Crystal record: Ba4YSbSe8 (Cmmm)

Ba4YSbSe8 was built from Ba4YSbO8 (Cmmm; itself a constructed crystal) by replacing O by Se.

How was it computed?
r2SCAN: meta-GGA DFT (VASP), gave the structure
HSE06: hybrid DFT (VASP), at the r2SCAN geometry
PBEsol: plane-wave DFT (Quantum ESPRESSO), relaxed for itself

Computing times, on virtual CPUs of a shared Intel Xeon server
Method | k-points | One run
r2SCAN (VASP) | 4×4×4 | not given
r2SCAN (GPAW) | 4×4×4 | 15 min on 8 CPUs
PBEsol (Quantum ESPRESSO) | 4×4×4 | not given
SCAN (VASP) | 4×4×4 | not given
TASK (VASP) | 4×4×4 | not given
PBE0 (VASP) | 2×2×2 | not given
HSE06 (VASP) | 2×2×2 | not given
One run is the wall time to compute the 14-atom cell from scratch, at fixed geometry with those k-points, plus any analysis of its bands, orbitals and charges, which differs between methods.

A machine-learned potential finds that this structure, once disturbed, distorts and gains at least 44 meV per atom. Spin-orbit coupling is left out of the properties listed below, though the crystal holds Sb.

Where are the atoms?
The crystal is orthorhombic (Cmmm). Its primitive cell in fractional coordinates:
a, b, c = 9.052, 9.052, 7.481 Å; α, β, γ = 90°, 90°, 131.27°
Se 0.83 0.17 0
Se 0.17 0.83 0
Se 0.6621 0.3379 0.5
Se 0.3379 0.6621 0.5
Se 0.2547 0.2547 0.2588
Se 0.7453 0.7453 0.7412
Se 0.7453 0.7453 0.2588
Se 0.2547 0.2547 0.7412
Y 0 0 0
Sb 0.5 0.5 0.5
Ba 0.6407 0.3593 0
Ba 0.3593 0.6407 0
Ba 0.86 0.14 0.5
Ba 0.14 0.86 0.5

What is known of its stability?
At 0 K, the machine-learned potential MACE-MPA-0 finds it unstable, with imaginary vibration at the zone centre (down to 49i cm⁻¹).

What does the calculation predict?
Band gap (eV): r2SCAN gives 0.00, HSE06 gives 0.34, PBEsol gives 0.00
Formation energy (eV/atom): r2SCAN gives −1.698, PBEsol gives −1.430
Volume per atom (Å³): r2SCAN gives 32.91, PBEsol gives 31.89

It has no band gap in r2SCAN. PBE0 typically makes a semiconductor's gap 0.5 eV too wide. The hybrid PBE0 in the program VASP disagrees on the band gap, giving 0.99 eV.